Relaxed structures: Y2Cu2Te

The amount of Mn in Y2Cu2Te was varied, by putting it in place of one Cu atom (site 2 of 2) in cells of 45, 20 and 10 atoms. In each cell the atoms and the lattice relaxed.

Y2Cu2Te (P-6m2), relaxed in LDA (Quantum ESPRESSO):
{"group": "P-6m2", "cell": {"a": 4.04, "c": 7.645}, "sites": [["Cu", "1c", "1/3", "2/3", 0], ["Cu", "1e", "2/3", "1/3", 0], ["Te", "1f", "2/3", "1/3", 0.5], ["Y", "2g", 0, 0, 0.234]]}

Y2Cu2Te (P-6m2), relaxed in TPSS (VASP):
{"group": "P-6m2", "cell": {"a": 4.116, "c": 7.84}, "sites": [["Cu", "1c", "1/3", "2/3", 0], ["Cu", "1e", "2/3", "1/3", 0], ["Te", "1f", "2/3", "1/3", 0.5], ["Y", "2g", 0, 0, 0.234]]}

Y2Cu2Te (P-6m2), relaxed in HISS (our DFT code):
{"group": "P-6m2", "cell": {"a": 4.136, "c": 7.927}, "sites": [["Cu", "1c", "1/3", "2/3", 0], ["Cu", "1e", "2/3", "1/3", 0], ["Te", "1f", "2/3", "1/3", 0.5], ["Y", "2g", 0, 0, 0.2379]]}

Mn substituting for Cu (site 2 of 2) in Y2Cu2Te (P-6m2), 5.56% Mn, spin-polarized, relaxed in r2SCAN (our DFT code):
{"group": "R3m", "cell": {"a": 12.374, "c": 23.712}, "sites": [["Cu", "3a", 0, 0, 0.2222], ["Cu", "3a", 0, 0, 0.5553], ["Cu", "9b", 0.2211, 0.4422, 0.5557], ["Cu", "9b", 0.2221, 0.4441, 0.889], ["Cu", "9b", 0.2221, 0.4441, 0.222], ["Cu", "18c", 0.0001, 0.3332, 0.2222], ["Mn", "3a", 0, 0, 0.889], ["Te", "9b", 0.2217, 0.4433, 0.3879], ["Te", "9b", 0.222, 0.4439, 0.7232], ["Te", "9b", 0.222, 0.111, 0.3888], ["Y", "9b", 0.1102, 0.2205, 0.8098], ["Y", "9b", 0.1105, 0.221, 0.9682], ["Y", "9b", 0.1107, 0.2214, 0.2997], ["Y", "9b", 0.1107, 0.2214, 0.4774], ["Y", "9b", 0.1108, 0.2216, 0.6334], ["Y", "9b", 0.111, 0.222, 0.1448]]}

Mn substituting for Cu (site 2 of 2) in Y2Cu2Te (P-6m2), 5.56% Mn, spin-polarized, relaxed in PBEsol (our DFT code):
{"group": "R3m", "cell": {"a": 12.219, "c": 23.386}, "sites": [["Cu", "3a", 0, 0, 0.222], ["Cu", "3a", 0, 0, 0.5554], ["Cu", "9b", 0.2215, 0.1108, 0.8891], ["Cu", "9b", 0.2218, 0.4436, 0.8889], ["Cu", "9b", 0.2221, 0.4441, 0.2221], ["Cu", "18c", 0.0007, 0.3337, 0.5556], ["Mn", "3a", 0, 0, 0.8891], ["Te", "9b", 0.2215, 0.443, 0.388], ["Te", "9b", 0.2216, 0.4431, 0.7233], ["Te", "9b", 0.2222, 0.4444, 0.0553], ["Y", "9b", 0.1089, 0.2178, 0.81], ["Y", "9b", 0.1091, 0.2182, 0.9683], ["Y", "9b", 0.1106, 0.2212, 0.477], ["Y", "9b", 0.1106, 0.2212, 0.3], ["Y", "9b", 0.1108, 0.2216, 0.6339], ["Y", "9b", 0.111, 0.5555, 0.8108]]}

Mn substituting for Cu (site 2 of 2) in Y2Cu2Te (P-6m2), 5.56% Mn, spin-polarized, relaxed in HISS (our DFT code) (doubtful):
{"group": "R3m", "cell": {"a": 12.479, "c": 23.739}, "sites": [["Cu", "3a", 0, 0, 0.5557], ["Cu", "3a", 0, 0, 0.8892], ["Cu", "9b", 0.2198, 0.4395, 0.889], ["Cu", "9b", 0.2208, 0.1104, 0.5554], ["Cu", "9b", 0.2222, 0.4444, 0.5556], ["Cu", "18c", 0.0002, 0.3323, 0.5555], ["Mn", "3a", 0, 0, 0.2219], ["Te", "9b", 0.22, 0.11, 0.388], ["Te", "9b", 0.2202, 0.1101, 0.7231], ["Te", "9b", 0.2221, 0.4442, 0.7222], ["Y", "9b", 0.1035, 0.5518, 0.9693], ["Y", "9b", 0.1043, 0.5522, 0.8079], ["Y", "9b", 0.1106, 0.5553, 0.3013], ["Y", "9b", 0.1107, 0.5554, 0.1432], ["Y", "9b", 0.1108, 0.5554, 0.4769], ["Y", "9b", 0.1109, 0.2218, 0.9682]]}

Mn substituting for Cu (site 2 of 2) in Y2Cu2Te (P-6m2), 5.56% Mn, spin-polarized, relaxed in HSE06 (our DFT code) (doubtful):
{"group": "R3m", "cell": {"a": 12.458, "c": 23.72}, "sites": [["Cu", "3a", 0, 0, 0.5556], ["Cu", "3a", 0, 0, 0.8892], ["Cu", "9b", 0.2202, 0.4404, 0.8889], ["Cu", "9b", 0.2211, 0.1105, 0.5554], ["Cu", "9b", 0.2221, 0.4442, 0.5556], ["Cu", "18c", 0.0001, 0.3325, 0.5556], ["Mn", "3a", 0, 0, 0.2219], ["Te", "9b", 0.2203, 0.1101, 0.7229], ["Te", "9b", 0.2203, 0.1101, 0.3883], ["Te", "9b", 0.2221, 0.4441, 0.7221], ["Y", "9b", 0.1049, 0.5524, 0.9692], ["Y", "9b", 0.1055, 0.5527, 0.8081], ["Y", "9b", 0.1105, 0.5553, 0.3011], ["Y", "9b", 0.1106, 0.5553, 0.1433], ["Y", "9b", 0.1109, 0.2218, 0.9682], ["Y", "9b", 0.111, 0.5555, 0.4768]]}

Mn substituting for Cu (site 2 of 2) in Y2Cu2Te (P-6m2), 12.5% Mn, spin-polarized, relaxed in r2SCAN (our DFT code):
{"group": "P-6m2", "cell": {"a": 8.254, "c": 7.944}, "sites": [["Cu", "1a", 0, 0, 0], ["Cu", "3j", 0.0034, 0.5017, 0], ["Cu", "3j", 0.1667, 0.3335, 0], ["Mn", "1e", "2/3", "1/3", 0], ["Te", "1b", 0, 0, 0.5], ["Te", "3k", 0.0004, 0.5002, 0.5], ["Y", "2h", "1/3", "2/3", 0.2367], ["Y", "6n", 0.3325, 0.1662, 0.2357]]}

Mn substituting for Cu (site 2 of 2) in Y2Cu2Te (P-6m2), 12.5% Mn, spin-polarized, relaxed in PBEsol (our DFT code):
{"group": "P-6m2", "cell": {"a": 8.139, "c": 7.824}, "sites": [["Cu", "1a", 0, 0, 0], ["Cu", "3j", 0.1672, 0.3343, 0], ["Cu", "3j", 0.5002, 0.0004, 0], ["Mn", "1e", "2/3", "1/3", 0], ["Te", "1b", 0, 0, 0.5], ["Te", "3k", 0.0007, 0.5003, 0.5], ["Y", "2h", "1/3", "2/3", 0.2368], ["Y", "6n", 0.3355, 0.1677, 0.2363]]}

Mn substituting for Cu (site 2 of 2) in Y2Cu2Te (P-6m2), 12.5% Mn, spin-polarized, relaxed in HISS (our DFT code) (doubtful):
{"group": "P-6m2", "cell": {"a": 8.365, "c": 7.908}, "sites": [["Cu", "1a", 0, 0, 0], ["Cu", "3j", 0.0072, 0.5036, 0], ["Cu", "3j", 0.166, 0.332, 0], ["Mn", "1e", "2/3", "1/3", 0], ["Te", "1b", 0, 0, 0.5], ["Te", "3k", 0.0002, 0.5001, 0.5], ["Y", "2h", "1/3", "2/3", 0.2379], ["Y", "6n", 0.329, 0.1645, 0.2406]]}

Mn substituting for Cu (site 2 of 2) in Y2Cu2Te (P-6m2), 12.5% Mn, spin-polarized, relaxed in HSE06 (our DFT code) (doubtful):
{"group": "P-6m2", "cell": {"a": 8.332, "c": 7.926}, "sites": [["Cu", "1e", "2/3", "1/3", 0], ["Cu", "3j", 0.1637, 0.3274, 0], ["Cu", "3j", 0.3344, 0.1672, 0], ["Mn", "1c", "1/3", "2/3", 0], ["Te", "1f", "2/3", "1/3", 0.5], ["Te", "3k", 0.1665, 0.3329, 0.5], ["Y", "2g", 0, 0, 0.2386], ["Y", "6n", 0.5014, 0.0028, 0.2403]]}

Mn substituting for Cu (site 2 of 2) in Y2Cu2Te (P-6m2), 25% Mn, spin-polarized, relaxed in r2SCAN (our DFT code):
10
Lattice="2.0657 -3.5779 0 2.0657 3.5779 0 0 0 16.0279" pbc="T T T"
Cu 2.066 -1.193 0
Mn 2.066 1.193 0
Y 0 0 1.998
Te 2.066 -1.193 4.089
Y 0 0 6.188
Cu 2.066 -1.193 8.014
Cu 2.066 1.193 8.014
Y 0 0 9.839
Te 2.066 -1.193 11.939
Y 0 0 14.03

Mn substituting for Cu (site 2 of 2) in Y2Cu2Te (P-6m2), 25% Mn, spin-polarized, relaxed in PBEsol (our DFT code):
10
Lattice="2.0381 -3.5301 0 2.0381 3.5301 0 0 0 15.658" pbc="T T T"
Cu 2.038 -1.177 0
Mn 2.038 1.177 0
Y 0 0 1.893
Te 2.038 -1.177 3.964
Y 0 0 6.018
Cu 2.038 -1.177 7.829
Cu 2.038 1.177 7.829
Y 0 0 9.64
Te 2.038 -1.177 11.694
Y 0 0 13.765

Mn substituting for Cu (site 2 of 2) in Y2Cu2Te (P-6m2), 25% Mn, spin-polarized, relaxed in LDA (Quantum ESPRESSO):
10
Lattice="2.0085 -3.4788 0 2.0085 3.4788 0 0 0 15.5192" pbc="T T T"
Cu 2.009 -1.16 0
Mn 2.009 1.16 0
Y 0 0 1.867
Te 2.009 -1.16 3.924
Y 0 0 5.962
Cu 2.009 -1.16 7.76
Cu 2.009 1.16 7.76
Y 0 0 9.558
Te 2.009 -1.16 11.595
Y 0 0 13.652

Mn substituting for Cu (site 2 of 2) in Y2Cu2Te (P-6m2), 25% Mn, spin-polarized, relaxed in HISS (our DFT code):
10
Lattice="2.0885 -3.6173 0 2.0885 3.6173 0 0 0 16.1099" pbc="T T T"
Cu 2.088 -1.206 0
Mn 2.088 1.206 0
Y 0 0 2.092
Te 2.088 -1.206 4.136
Y 0 0 6.215
Cu 2.088 -1.206 8.055
Cu 2.088 1.206 8.055
Y 0 0 9.895
Te 2.088 -1.206 11.974
Y 0 0 14.018

Mn substituting for Cu (site 2 of 2) in Y2Cu2Te (P-6m2), 25% Mn, spin-polarized, relaxed in HSE06 (our DFT code):
10
Lattice="2.0836 -3.6089 0 2.0836 3.6089 0 0 0 16.0778" pbc="T T T"
Cu 2.084 -1.203 0
Mn 2.084 1.203 0
Y 0 0 2.074
Te 2.084 -1.203 4.122
Y 0 0 6.201
Cu 2.084 -1.203 8.039
Cu 2.084 1.203 8.039
Y 0 0 9.877
Te 2.084 -1.203 11.956
Y 0 0 14.004
